Relaxed structures from a DFT study of an adlayer of SiH on Si-terminated HfSi(210) (axes b < c < a)

They can include metastable forms and reference structures, such as a clean host or a free molecule. Learned potentials proposed many of the starting structures, and made any amorphous part.

A slab (H10Hf24Si34), relaxed in rev-vdW-DF2 with the first 20 atoms held:
68
Lattice="11.48 0 0 -4.7718 9.3161 0 0 0 22.5" pbc="T T F"
Si 0.788 1.233 6
Si 4.815 4.577 6
Si -1.598 5.891 6
Si 2.429 9.235 6
Hf 9.566 1.217 6.156
Hf 3.223 2.393 6.156
Hf 7.18 5.875 6.156
Hf 0.837 7.051 6.156
Hf 6.514 2.595 6.669
Hf 0.172 3.771 6.669
Hf 4.129 7.253 6.669
Hf -2.214 8.428 6.669
Si 4.923 0.411 6.825
Si 8.95 3.754 6.825
Si 2.537 5.069 6.825
Si 6.564 8.412 6.825
Si 2.329 3.303 8.543
Si 7.395 4.618 8.543
Si -0.057 7.961 8.543
Si 5.009 9.276 8.543
Hf 0.751 1.098 8.73
Hf 4.676 4.595 8.733
Hf -1.657 5.755 8.747
Hf 2.296 9.277 8.695
Hf 9.165 2.498 9.239
Hf 4.042 1.318 9.285
Hf 1.647 5.968 9.316
Hf 6.788 7.139 9.289
Si 4.085 7.152 9.325
Si -2.318 8.413 9.34
Si 6.473 2.491 9.355
Si 0.082 3.76 9.35
Si 2.592 7.96 11.01
Si -0.171 2.097 11.108
Si 4.971 3.264 11.088
Hf 7.372 4.529 11.216
Hf -0.167 7.946 11.161
Si -2.546 6.747 11.339
Hf 4.946 9.222 11.275
Hf 2.209 3.325 11.431
Hf 1.605 0.103 11.63
Hf -0.822 4.749 11.636
Hf 4.301 5.856 11.691
Hf 6.762 1.196 11.759
Si 9.099 2.587 11.973
Si 4.038 1.072 12.121
Si 6.64 7.228 12.065
Si 1.555 5.979 12.21
Si 1.183 8.368 13.434
Si 11.167 0.034 13.569
Si 7.368 3.148 13.621
Si 6.042 5.207 13.582
Si 3.575 9.186 13.643
Si 3.82 3.924 13.661
Si 1.405 1.805 13.752
Si 0.393 3.914 13.79
Si 3.172 6.888 13.916
Si 5.255 2.071 13.976
H 0.551 8.351 14.8
H 8.135 3.137 14.91
H 6.361 8.698 14.926
H 8.432 0.496 15.013
H 2.253 1.577 14.977
H 3.357 4.267 15.048
H 0.97 4.573 15.023
H 6.282 5.723 14.972
H 5.183 1.444 15.334
H 2.885 6.429 15.314

A slab (H10Hf24Si34), relaxed in rev-vdW-DF2 with the first 20 atoms held:
68
Lattice="11.48 0 0 -4.7718 9.3161 0 0 0 22.5" pbc="T T F"
Si 0.788 1.233 6
Si 4.815 4.577 6
Si -1.598 5.891 6
Si 2.429 9.235 6
Hf 9.566 1.217 6.156
Hf 3.223 2.393 6.156
Hf 7.18 5.875 6.156
Hf 0.837 7.051 6.156
Hf 6.514 2.595 6.669
Hf 0.172 3.771 6.669
Hf 4.129 7.253 6.669
Hf -2.214 8.428 6.669
Si 4.923 0.411 6.825
Si 8.95 3.754 6.825
Si 2.537 5.069 6.825
Si 6.564 8.412 6.825
Si 2.329 3.303 8.543
Si 7.395 4.618 8.543
Si -0.057 7.961 8.543
Si 5.009 9.276 8.543
Hf 0.756 1.103 8.719
Hf 4.69 4.608 8.733
Hf 2.3 9.306 8.709
Hf -1.644 5.755 8.757
Hf 4.013 1.33 9.255
Hf 9.157 2.481 9.311
Hf 1.648 5.969 9.291
Hf 6.789 7.136 9.253
Si 4.087 7.169 9.321
Si -2.318 8.421 9.324
Si 6.439 2.521 9.393
Si 0.06 3.772 9.357
Si 2.592 7.971 11.021
Si -0.131 2.078 11.098
Hf 2.232 3.341 11.225
Si 4.921 3.335 11.221
Hf 7.355 4.532 11.229
Si -2.551 6.694 11.192
Hf -0.145 8.02 11.215
Hf 5.008 9.175 11.295
Hf 1.574 0.044 11.639
Hf -0.796 4.723 11.738
Hf 4.302 5.911 11.677
Hf 6.703 1.186 11.764
Si 3.971 1.242 12.044
Si 6.677 7.145 12.039
Si 8.992 2.616 12.136
Si 1.641 5.914 12.096
Si -1.258 6.911 13.319
Si 2.077 1.775 13.585
Si 5.972 5.242 13.623
Si 1.115 8.501 13.591
Si 3.557 9.184 13.616
Si 11.206 0.502 13.667
Si 6.872 3.021 13.656
Si 0.987 3.955 13.665
Si 3.038 6.841 13.897
Si -1.016 2.755 14.02
H -2.155 7.305 14.468
H 6.5 5.893 14.876
H 8.491 0.389 15.026
H 2.692 1.7 14.954
H 7.644 3.058 14.953
H 1.387 4.541 14.984
H 0.686 8.862 14.991
H 6.535 9.09 14.983
H -1.585 3.183 15.337
H 2.864 6.282 15.279

A slab (H10Hf24Si34), relaxed in rev-vdW-DF2 with the first 20 atoms held:
68
Lattice="11.48 0 0 -4.7718 9.3161 0 0 0 22.5" pbc="T T F"
Si 0.788 1.233 6
Si 4.815 4.577 6
Si -1.598 5.891 6
Si 2.429 9.235 6
Hf 9.566 1.217 6.156
Hf 3.223 2.393 6.156
Hf 7.18 5.875 6.156
Hf 0.837 7.051 6.156
Hf 6.514 2.595 6.669
Hf 0.172 3.771 6.669
Hf 4.129 7.253 6.669
Hf -2.214 8.428 6.669
Si 4.923 0.411 6.825
Si 8.95 3.754 6.825
Si 2.537 5.069 6.825
Si 6.564 8.412 6.825
Si 2.329 3.303 8.543
Si 7.395 4.618 8.543
Si -0.057 7.961 8.543
Si 5.009 9.276 8.543
Hf 0.756 1.096 8.713
Hf 4.69 4.603 8.723
Hf -1.657 5.749 8.741
Hf 2.292 9.302 8.707
Hf 6.786 7.13 9.25
Hf 4.028 1.315 9.311
Hf 9.168 2.49 9.306
Si 0.068 3.765 9.336
Hf 1.638 5.971 9.321
Si 4.071 7.182 9.29
Si -2.316 8.397 9.343
Si 6.443 2.513 9.4
Si 2.591 7.99 11.006
Si -0.159 2.077 11.082
Hf 2.201 3.342 11.239
Si 4.904 3.324 11.176
Hf 7.322 4.526 11.229
Hf -0.166 7.949 11.205
Si -2.518 6.712 11.335
Hf 4.98 9.173 11.261
Hf 1.545 0.065 11.636
Hf 4.29 5.89 11.567
Hf -0.791 4.698 11.671
Hf 6.743 1.189 11.806
Si 6.672 7.171 11.996
Si 3.928 1.15 12.139
Si 9.014 2.6 12.119
Si 1.604 5.981 12.153
Si 1.216 8.404 13.479
Si 11.135 0.421 13.624
Si 1.846 1.799 13.612
Si 5.913 5.434 13.571
Si 6.969 3.278 13.688
Si 0.957 4.041 13.659
Si 3.615 9.131 13.661
Si 3.352 6.8 13.858
Si 5.18 1.857 13.997
Si -0.974 2.718 14.01
H 6.324 6.02 14.895
H 0.738 8.147 14.883
H 6.493 9.023 14.947
H 8.449 0.471 15.021
H 2.384 1.677 15.011
H 7.737 3.231 14.975
H 1.381 4.614 14.978
H 3.076 6.232 15.222
H 5.017 1.21 15.337
H -1.537 3.08 15.351

A slab (H10Hf24Si34), relaxed in rev-vdW-DF2 with the first 20 atoms held:
68
Lattice="11.48 0 0 -4.7718 9.3161 0 0 0 22.5" pbc="T T F"
Si 0.788 1.233 6
Si 4.815 4.577 6
Si -1.598 5.891 6
Si 2.429 9.235 6
Hf 9.566 1.217 6.156
Hf 3.223 2.393 6.156
Hf 7.18 5.875 6.156
Hf 0.837 7.051 6.156
Hf 6.514 2.595 6.669
Hf 0.172 3.771 6.669
Hf 4.129 7.253 6.669
Hf -2.214 8.428 6.669
Si 4.923 0.411 6.825
Si 8.95 3.754 6.825
Si 2.537 5.069 6.825
Si 6.564 8.412 6.825
Si 2.329 3.303 8.543
Si 7.395 4.618 8.543
Si -0.057 7.961 8.543
Si 5.009 9.276 8.543
Hf 0.755 1.104 8.722
Hf 4.686 4.612 8.734
Hf -1.639 5.749 8.732
Hf 2.294 9.304 8.709
Hf 4.008 1.33 9.244
Hf 9.157 2.484 9.309
Si 0.063 3.774 9.342
Hf 1.657 5.975 9.316
Hf 6.793 7.144 9.262
Si 4.087 7.181 9.321
Si -2.316 8.42 9.336
Si 6.435 2.518 9.384
Si 2.596 7.987 11.027
Si -0.145 2.108 11.095
Si -2.559 6.651 11.138
Si 4.917 3.339 11.207
Hf 2.227 3.366 11.221
Hf 7.334 4.525 11.216
Hf -0.151 7.968 11.236
Hf 5.002 9.181 11.32
Hf 1.554 0.051 11.646
Hf -0.788 4.73 11.696
Hf 4.289 5.902 11.658
Hf 6.702 1.208 11.77
Si 3.98 1.268 12.015
Si 6.686 7.135 12.042
Si 8.997 2.635 12.12
Si 1.612 5.952 12.146
Si -1.801 7.697 13.24
Si 2.066 1.779 13.586
Si 5.951 5.231 13.619
Si 1.146 8.509 13.557
Si -0.287 0.567 13.68
Si 6.869 3.031 13.665
Si 1.013 3.984 13.652
Si 3.528 9.237 13.65
Si 3.181 6.864 13.879
Si -1.017 2.821 14.01
H -2.092 6.849 14.451
H 7.671 3.077 14.944
H 6.458 5.914 14.865
H 2.664 1.711 14.962
H 1.411 4.566 14.975
H 0.691 8.689 14.985
H 6.545 9.174 15.005
H 8.455 0.461 15.052
H -1.586 3.246 15.328
H 2.976 6.325 15.267

A slab (H12Hf24Si36), relaxed in rev-vdW-DF2 with the first 20 atoms held:
72
Lattice="11.48 0 0 -4.7718 9.3161 0 0 0 22.5" pbc="T T F"
Si 0.788 1.233 6
Si 4.815 4.577 6
Si -1.598 5.891 6
Si 2.429 9.235 6
Hf 9.566 1.217 6.156
Hf 3.223 2.393 6.156
Hf 7.18 5.875 6.156
Hf 0.837 7.051 6.156
Hf 6.514 2.595 6.669
Hf 0.172 3.771 6.669
Hf 4.129 7.253 6.669
Hf -2.214 8.428 6.669
Si 4.923 0.411 6.825
Si 8.95 3.754 6.825
Si 2.537 5.069 6.825
Si 6.564 8.412 6.825
Si 2.329 3.303 8.543
Si 7.395 4.618 8.543
Si -0.057 7.961 8.543
Si 5.009 9.276 8.543
Hf 0.76 1.099 8.723
Hf 4.687 4.601 8.727
Hf -1.635 5.76 8.746
Hf 2.294 9.275 8.693
Hf 4.005 1.321 9.257
Hf 9.159 2.492 9.3
Hf 1.643 5.971 9.299
Hf 6.783 7.138 9.273
Si 4.082 7.153 9.323
Si 6.456 2.478 9.357
Si 0.075 3.776 9.354
Si -2.323 8.415 9.358
Si 2.575 7.98 11.002
Si -0.149 2.104 11.083
Si 4.969 3.308 11.083
Hf 7.366 4.513 11.209
Si -2.554 6.663 11.193
Hf -0.162 7.94 11.168
Hf 4.948 9.19 11.261
Hf 2.259 3.384 11.392
Hf 1.497 0.066 11.69
Hf -0.799 4.707 11.704
Hf 4.252 5.878 11.716
Hf 6.698 1.184 11.786
Si 3.953 1.17 12.024
Si 6.631 7.156 12.012
Si 9.035 2.56 12.073
Si 1.536 6.037 12.133
Si -1.763 7.874 13.253
Si 1.093 8.382 13.488
Si 11.008 0.352 13.65
Si 7.137 3.125 13.616
Si 6.145 5.351 13.574
Si 3.522 9.186 13.627
Si 1.606 1.771 13.707
Si 0.857 4.059 13.721
Si 3.992 4.093 13.749
Si 3.042 6.901 13.924
Si 5.066 2.009 13.95
Si -1.02 2.678 14.037
H -1.907 7.058 14.513
H 6.475 5.889 14.935
H 0.623 8.482 14.92
H 8.365 0.463 15.017
H 7.744 3.106 14.987
H 6.385 8.936 14.961
H 2.215 1.631 15.078
H 1.207 4.651 15.05
H 3.555 4.376 15.16
H 4.975 1.415 15.321
H 2.755 6.458 15.328
H -1.535 3.051 15.396

A slab (H12Hf24Si36), relaxed in rev-vdW-DF2 with the first 20 atoms held:
72
Lattice="11.48 0 0 -4.7718 9.3161 0 0 0 22.5" pbc="T T F"
Si 0.788 1.233 6
Si 4.815 4.577 6
Si -1.598 5.891 6
Si 2.429 9.235 6
Hf 9.566 1.217 6.156
Hf 3.223 2.393 6.156
Hf 7.18 5.875 6.156
Hf 0.837 7.051 6.156
Hf 6.514 2.595 6.669
Hf 0.172 3.771 6.669
Hf 4.129 7.253 6.669
Hf -2.214 8.428 6.669
Si 4.923 0.411 6.825
Si 8.95 3.754 6.825
Si 2.537 5.069 6.825
Si 6.564 8.412 6.825
Si 2.329 3.303 8.543
Si 7.395 4.618 8.543
Si -0.057 7.961 8.543
Si 5.009 9.276 8.543
Hf 0.759 1.101 8.725
Hf 4.691 4.596 8.733
Hf 2.295 9.277 8.694
Hf -1.63 5.76 8.757
Hf 4.008 1.324 9.275
Hf 9.159 2.491 9.311
Hf 1.638 5.969 9.264
Si 4.08 7.149 9.324
Hf 6.777 7.131 9.256
Si -2.325 8.421 9.337
Si 6.454 2.482 9.372
Si 0.077 3.771 9.371
Si 2.569 7.972 10.998
Si -0.119 2.069 11.102
Si 4.974 3.308 11.104
Hf 7.377 4.51 11.213
Si -2.57 6.691 11.158
Hf -0.171 7.982 11.168
Hf 4.956 9.186 11.252
Hf 2.263 3.372 11.353
Hf 1.515 0.017 11.683
Hf 4.262 5.881 11.72
Hf 6.68 1.169 11.801
Hf -0.818 4.714 11.753
Si 6.621 7.158 11.998
Si 3.911 1.132 12.085
Si 9.028 2.54 12.094
Si 1.567 6 12.073
Si -1.349 6.913 13.286
Si 1.056 8.39 13.526
Si 11.057 0.309 13.645
Si 7.134 3.133 13.627
Si 6.179 5.375 13.582
Si 3.532 9.128 13.6
Si 1.696 1.726 13.677
Si 0.869 3.99 13.718
Si 4.042 4.124 13.772
Si 2.942 6.863 13.92
Si 5.064 2.021 13.969
Si -1.011 2.613 14.041
H -2.28 7.437 14.358
H 6.539 5.93 14.928
H 8.406 0.389 14.997
H 2.311 1.595 15.047
H 7.747 3.122 14.995
H 1.231 4.579 15.044
H 0.62 8.595 14.955
H 6.388 8.886 14.957
H 3.603 4.396 15.185
H 2.675 6.41 15.322
H 4.996 1.477 15.36
H -1.534 3 15.392

A slab (H12Hf24Si36), relaxed in rev-vdW-DF2 with the first 20 atoms held:
72
Lattice="11.48 0 0 -4.7718 9.3161 0 0 0 22.5" pbc="T T F"
Si 0.788 1.233 6
Si 4.815 4.577 6
Si -1.598 5.891 6
Si 2.429 9.235 6
Hf 9.566 1.217 6.156
Hf 3.223 2.393 6.156
Hf 7.18 5.875 6.156
Hf 0.837 7.051 6.156
Hf 6.514 2.595 6.669
Hf 0.172 3.771 6.669
Hf 4.129 7.253 6.669
Hf -2.214 8.428 6.669
Si 4.923 0.411 6.825
Si 8.95 3.754 6.825
Si 2.537 5.069 6.825
Si 6.564 8.412 6.825
Si 2.329 3.303 8.543
Si 7.395 4.618 8.543
Si -0.057 7.961 8.543
Si 5.009 9.276 8.543
Hf 0.734 1.113 8.731
Hf 4.685 4.609 8.729
Hf -1.652 5.771 8.731
Hf 2.299 9.267 8.729
Hf 4.041 1.327 9.261
Hf 9.177 2.503 9.266
Hf 1.655 5.985 9.261
Hf 6.791 7.161 9.266
Si 6.481 2.492 9.366
Si 0.069 3.806 9.364
Si 4.095 7.15 9.366
Si -2.317 8.464 9.364
Si -0.204 2.102 11.048
Si 4.938 3.262 11.048
Si -2.589 6.76 11.048
Si 2.552 7.92 11.048
Hf 2.196 3.334 11.249
Hf -0.19 7.992 11.249
Hf 7.341 4.492 11.255
Hf 4.955 9.149 11.255
Hf 1.505 0.081 11.757
Hf 6.683 1.17 11.756
Hf -0.881 4.739 11.757
Hf 4.298 5.829 11.756
Si 3.945 1.201 12.118
Si 9.02 2.495 12.117
Si 1.56 5.859 12.118
Si 6.635 7.154 12.117
Si 10.945 0.6 13.569
Si 1.394 2.178 13.567
Si 3.53 3.865 13.572
Si 5.935 4.521 13.568
Si 8.559 5.259 13.569
Si -0.989 6.833 13.567
Si 1.143 8.523 13.572
Si 3.548 9.178 13.568
Si 5.332 2.183 13.921
Si -0.857 3.047 13.918
Si 2.945 6.841 13.922
Si -3.238 7.707 13.918
H 10.967 0.093 14.985
H 8.431 0.416 14.968
H 1.896 1.947 14.971
H 3.125 4.191 14.983
H 8.58 4.754 14.985
H 6.045 5.074 14.968
H -0.485 6.601 14.971
H 0.738 8.851 14.983
H 5.063 1.736 15.33
H -1.391 3.081 15.322
H 2.678 6.394 15.331
H -3.771 7.742 15.322

A slab (H12Hf24Si36), relaxed in rev-vdW-DF2 with the first 20 atoms held:
72
Lattice="11.48 0 0 -4.7718 9.3161 0 0 0 22.5" pbc="T T F"
Si 0.788 1.233 6
Si 4.815 4.577 6
Si -1.598 5.891 6
Si 2.429 9.235 6
Hf 9.566 1.217 6.156
Hf 3.223 2.393 6.156
Hf 7.18 5.875 6.156
Hf 0.837 7.051 6.156
Hf 6.514 2.595 6.669
Hf 0.172 3.771 6.669
Hf 4.129 7.253 6.669
Hf -2.214 8.428 6.669
Si 4.923 0.411 6.825
Si 8.95 3.754 6.825
Si 2.537 5.069 6.825
Si 6.564 8.412 6.825
Si 2.329 3.303 8.543
Si 7.395 4.618 8.543
Si -0.057 7.961 8.543
Si 5.009 9.276 8.543
Hf 0.739 1.112 8.723
Hf 4.69 4.607 8.717
Hf -1.629 5.747 8.697
Hf 2.289 9.287 8.701
Hf 6.792 7.149 9.241
Hf 4.023 1.327 9.271
Hf 9.162 2.499 9.307
Hf 1.649 5.976 9.3
Si 4.087 7.168 9.309
Si -2.32 8.452 9.309
Si 6.455 2.489 9.387
Si 0.064 3.794 9.389
Si -2.555 6.739 10.972
Si 2.596 7.976 11.005
Si -0.146 2.085 11.095
Si 4.907 3.31 11.105
Hf 2.198 3.33 11.245
Hf -0.17 7.973 11.245
Hf 5 9.164 11.28
Hf 7.306 4.556 11.374
Hf 4.291 5.868 11.611
Hf 1.555 0.029 11.674
Hf 6.732 1.185 11.812
Hf -0.881 4.782 11.799
Si 6.652 7.127 12.045
Si 3.94 1.234 12.093
Si 9.068 2.536 12.084
Si 1.6 5.951 12.118
Si 8.298 5.987 13.537
Si -1.612 7.712 13.459
Si 1.242 8.381 13.516
Si 11.093 0.413 13.649
Si 1.786 1.773 13.636
Si 3.589 9.149 13.632
Si 7.151 3.113 13.655
Si 0.965 4.038 13.682
Si 5.171 4.557 13.742
Si 3.223 6.787 13.841
Si 5.017 2.148 13.986
Si -0.958 2.717 14.042
H 7.776 5.81 14.943
H -1.392 8.145 14.892
H 8.461 0.386 15.036
H 2.341 1.664 15.031
H 7.729 3.108 15.033
H 1.405 4.571 15.012
H 0.875 8.443 14.973
H 6.483 8.996 14.958
H 5.507 5.106 15.112
H 2.953 6.269 15.225
H 4.963 1.5 15.337
H -1.511 3.079 15.387

A slab (H14Hf24Si38), relaxed in rev-vdW-DF2 with the first 20 atoms held:
76
Lattice="11.48 0 0 -4.7718 9.3161 0 0 0 22.5" pbc="T T F"
Si 0.788 1.233 6
Si 4.815 4.577 6
Si -1.598 5.891 6
Si 2.429 9.235 6
Hf 9.566 1.217 6.156
Hf 3.223 2.393 6.156
Hf 7.18 5.875 6.156
Hf 0.837 7.051 6.156
Hf 6.514 2.595 6.669
Hf 0.172 3.771 6.669
Hf 4.129 7.253 6.669
Hf -2.214 8.428 6.669
Si 4.923 0.411 6.825
Si 8.95 3.754 6.825
Si 2.537 5.069 6.825
Si 6.564 8.412 6.825
Si 2.329 3.303 8.543
Si 7.395 4.618 8.543
Si -0.057 7.961 8.543
Si 5.009 9.276 8.543
Hf 0.746 1.101 8.7
Hf 4.685 4.611 8.729
Hf -1.626 5.753 8.721
Hf 2.29 9.283 8.703
Hf 6.769 7.135 9.247
Hf 4.012 1.322 9.29
Hf 9.158 2.501 9.316
Hf 1.622 5.977 9.297
Si 4.066 7.155 9.312
Si -2.326 8.431 9.304
Si 6.457 2.489 9.363
Si 0.077 3.776 9.354
Si -2.54 6.74 11.04
Si 2.568 7.992 11.015
Si -0.145 2.078 11.063
Si 4.991 3.326 11.096
Hf 4.961 9.181 11.204
Hf 7.436 4.542 11.329
Hf -0.199 7.995 11.301
Hf 2.246 3.357 11.355
Hf 1.517 0.027 11.634
Hf 4.302 5.896 11.699
Hf 6.698 1.212 11.786
Hf -0.782 4.697 11.772
Si 6.615 7.196 11.957
Si 3.918 1.2 12.063
Si 9.068 2.495 12.115
Si 1.644 5.983 12.066
Si 11.056 0.259 13.597
Si 1.67 1.659 13.647
Si 6.094 5.366 13.587
Si -2.659 5.65 13.616
Si -0.356 6.543 13.608
Si -2.231 8.042 13.639
Si 1.28 8.571 13.558
Si 3.648 9.207 13.572
Si 7.081 3.107 13.671
Si 0.902 3.891 13.696
Si 3.867 4.085 13.664
Si 3.081 6.921 13.903
Si 5.003 2.074 13.971
Si -1.002 2.544 14.051
H 6.423 8.761 14.863
H 8.496 0.456 14.975
H 2.243 1.514 15.029
H 7.745 3.048 15.01
H 1.244 4.47 15.029
H 8.806 5.075 15.013
H 6.257 5.878 14.988
H -1.933 8.562 15.033
H 0.875 8.798 14.988
H 3.469 4.404 15.079
H 0.007 6.436 15.056
H 2.81 6.481 15.311
H 4.88 1.511 15.35
H -1.502 2.933 15.409

A slab (H14Hf24Si38), relaxed in rev-vdW-DF2 with the first 20 atoms held:
76
Lattice="11.48 0 0 -4.7718 9.3161 0 0 0 22.5" pbc="T T F"
Si 0.788 1.233 6
Si 4.815 4.577 6
Si -1.598 5.891 6
Si 2.429 9.235 6
Hf 9.566 1.217 6.156
Hf 3.223 2.393 6.156
Hf 7.18 5.875 6.156
Hf 0.837 7.051 6.156
Hf 6.514 2.595 6.669
Hf 0.172 3.771 6.669
Hf 4.129 7.253 6.669
Hf -2.214 8.428 6.669
Si 4.923 0.411 6.825
Si 8.95 3.754 6.825
Si 2.537 5.069 6.825
Si 6.564 8.412 6.825
Si 2.329 3.303 8.543
Si 7.395 4.618 8.543
Si -0.057 7.961 8.543
Si 5.009 9.276 8.543
Hf 0.753 1.104 8.719
Hf 4.687 4.611 8.711
Hf -1.637 5.769 8.706
Hf 2.3 9.287 8.688
Hf 3.997 1.304 9.3
Si 6.452 2.488 9.343
Hf 9.166 2.499 9.287
Hf 1.643 5.975 9.318
Hf 6.778 7.139 9.274
Si 4.077 7.166 9.316
Si 0.07 3.793 9.365
Si -2.337 8.424 9.377
Si 2.587 8.006 10.995
Si -0.128 2.087 11.073
Si 4.963 3.307 11.056
Si -2.533 6.668 11.12
Hf 7.333 4.517 11.171
Hf 4.956 9.213 11.247
Hf -0.174 7.966 11.265
Hf 2.248 3.364 11.364
Hf 4.254 5.85 11.669
Hf 1.542 0.008 11.817
Hf 6.692 1.201 11.776
Hf -0.823 4.703 11.772
Si 9.013 2.576 12.021
Si 3.962 1.25 12.055
Si 6.551 7.143 12.05
Si 1.571 6.076 12.161
Si 1.266 8.406 13.511
Si 10.939 0.55 13.616
Si 7.22 3.169 13.607
Si 3.829 3.965 13.616
Si 5.982 5.247 13.552
Si 3.559 9.236 13.596
Si 1.59 1.821 13.723
Si 0.923 4.108 13.688
Si -1.427 8.392 13.664
Si 3.247 6.918 13.875
Si 5.189 2.074 13.986
Si -1.031 2.847 13.962
Si -1.568 6.006 13.991
Si -3.524 7.293 13.98
H 7.909 3.222 14.935
H 8.365 0.519 14.984
H 3.392 4.307 15.016
H 1.182 4.715 15.028
H 6.065 5.618 15.009
H 0.968 8.423 14.988
H -1.233 9.101 14.968
H 6.157 9.291 15.003
H 2.163 1.708 15.111
H 2.984 6.471 15.285
H 7.503 7.723 15.339
H 5.134 1.507 15.369
H -1.479 3.15 15.357
H -1.223 5.805 15.451

A slab (H15Hf24Si39), relaxed in rev-vdW-DF2 with the first 20 atoms held:
78
Lattice="11.48 0 0 -4.7718 9.3161 0 0 0 22.5" pbc="T T F"
Si 0.788 1.233 6
Si 4.815 4.577 6
Si -1.598 5.891 6
Si 2.429 9.235 6
Hf 9.566 1.217 6.156
Hf 3.223 2.393 6.156
Hf 7.18 5.875 6.156
Hf 0.837 7.051 6.156
Hf 6.514 2.595 6.669
Hf 0.172 3.771 6.669
Hf 4.129 7.253 6.669
Hf -2.214 8.428 6.669
Si 4.923 0.411 6.825
Si 8.95 3.754 6.825
Si 2.537 5.069 6.825
Si 6.564 8.412 6.825
Si 2.329 3.303 8.543
Si 7.395 4.618 8.543
Si -0.057 7.961 8.543
Si 5.009 9.276 8.543
Hf 0.746 1.105 8.7
Hf 4.682 4.621 8.709
Hf -1.639 5.763 8.72
Hf 2.295 9.287 8.689
Hf 4 1.307 9.298
Si 6.45 2.493 9.342
Hf 9.154 2.499 9.294
Hf 1.623 5.969 9.328
Hf 6.77 7.137 9.288
Si 4.064 7.162 9.306
Si 0.067 3.786 9.353
Si -2.339 8.442 9.353
Si -0.146 2.066 11.05
Si 2.573 7.998 10.995
Si 4.959 3.321 11.054
Si -2.555 6.723 11.076
Hf 4.935 9.201 11.191
Hf 7.372 4.524 11.29
Hf -0.181 7.968 11.305
Hf 2.228 3.356 11.38
Hf 6.691 1.22 11.749
Hf 4.271 5.867 11.673
Hf 1.491 0.009 11.771
Hf -0.8 4.697 11.77
Si 3.948 1.224 12.019
Si 9.056 2.497 12.051
Si 1.621 6.057 12.135
Si 6.509 7.204 12.054
Si 10.909 0.419 13.545
Si 1.326 8.517 13.495
Si 3.593 9.245 13.543
Si 7.116 3.054 13.631
Si 3.746 3.99 13.628
Si 5.892 5.141 13.595
Si 8.738 5.296 13.579
Si -1.504 8.699 13.629
Si 1.484 1.763 13.715
Si 0.899 4.04 13.694
Si -0.662 6.496 13.656
Si 5.033 2.066 13.93
Si 3.197 6.931 13.883
Si -3.465 7.469 13.941
Si -1.031 2.709 13.988
H 8.411 0.509 14.939
H 6.127 9.086 14.902
H 7.709 2.914 14.995
H 3.378 4.329 15.046
H 8.789 4.787 14.994
H 6.079 5.661 14.992
H 0.996 8.671 14.956
H -1.148 9.226 14.975
H 1.987 1.613 15.129
H 1.21 4.568 15.052
H -0.136 6.435 15.059
H 5.027 1.549 15.334
H 2.893 6.494 15.288
H -1.478 2.955 15.394
H -3.826 7.677 15.379

A slab (H15Hf24Si39), relaxed in rev-vdW-DF2 with the first 20 atoms held:
78
Lattice="11.48 0 0 -4.7718 9.3161 0 0 0 22.5" pbc="T T F"
Si 0.788 1.233 6
Si 4.815 4.577 6
Si -1.598 5.891 6
Si 2.429 9.235 6
Hf 9.566 1.217 6.156
Hf 3.223 2.393 6.156
Hf 7.18 5.875 6.156
Hf 0.837 7.051 6.156
Hf 6.514 2.595 6.669
Hf 0.172 3.771 6.669
Hf 4.129 7.253 6.669
Hf -2.214 8.428 6.669
Si 4.923 0.411 6.825
Si 8.95 3.754 6.825
Si 2.537 5.069 6.825
Si 6.564 8.412 6.825
Si 2.329 3.303 8.543
Si 7.395 4.618 8.543
Si -0.057 7.961 8.543
Si 5.009 9.276 8.543
Hf 0.754 1.098 8.71
Hf 4.689 4.623 8.712
Hf -1.638 5.761 8.688
Hf 2.295 9.287 8.699
Hf 3.992 1.308 9.309
Si 6.442 2.497 9.329
Hf 9.156 2.481 9.289
Si 0.06 3.779 9.336
Hf 1.634 5.975 9.288
Hf 6.764 7.144 9.28
Si 4.07 7.166 9.345
Si -2.33 8.416 9.357
Si 2.563 8.027 11.047
Si -0.112 2.076 11.063
Si 4.952 3.349 11.059
Si -2.512 6.659 11.089
Hf 7.325 4.504 11.177
Hf 2.255 3.337 11.289
Hf -0.168 7.968 11.307
Hf 5.008 9.192 11.373
Hf -0.826 4.676 11.729
Hf 1.583 0.006 11.789
Hf 6.664 1.248 11.759
Hf 4.254 5.926 11.756
Si 9.037 2.556 11.991
Si 1.54 5.91 12.023
Si 6.724 7.084 12.026
Si 3.97 1.269 12.061
Si 1.813 1.855 13.643
Si 7.258 3.161 13.601
Si 3.767 4.021 13.573
Si 0.946 4.067 13.609
Si 5.988 5.15 13.562
Si 1.193 8.628 13.604
Si 8.181 0.314 13.671
Si -0.312 0.706 13.665
Si 4.757 7.713 13.657
Si -1.455 8.44 13.664
Si -1.045 2.912 13.914
Si -1.469 6.046 13.906
Si 2.615 6.826 13.94
Si 5.161 2.207 13.985
Si -3.482 7.247 13.998
H 7.973 3.284 14.905
H 2.395 1.804 15.026
H 3.354 4.339 14.987
H 1.16 4.64 14.969
H 6.168 5.494 15.015
H 5.37 7.638 15.011
H 0.898 8.946 15.045
H -1.324 9.064 15.018
H 11.203 0.256 15.099
H 8.401 0.854 15.06
H -1.455 3.252 15.314
H -0.971 5.928 15.333
H 5.064 1.706 15.39
H 2.556 6.348 15.355
H -3.908 7.709 15.355
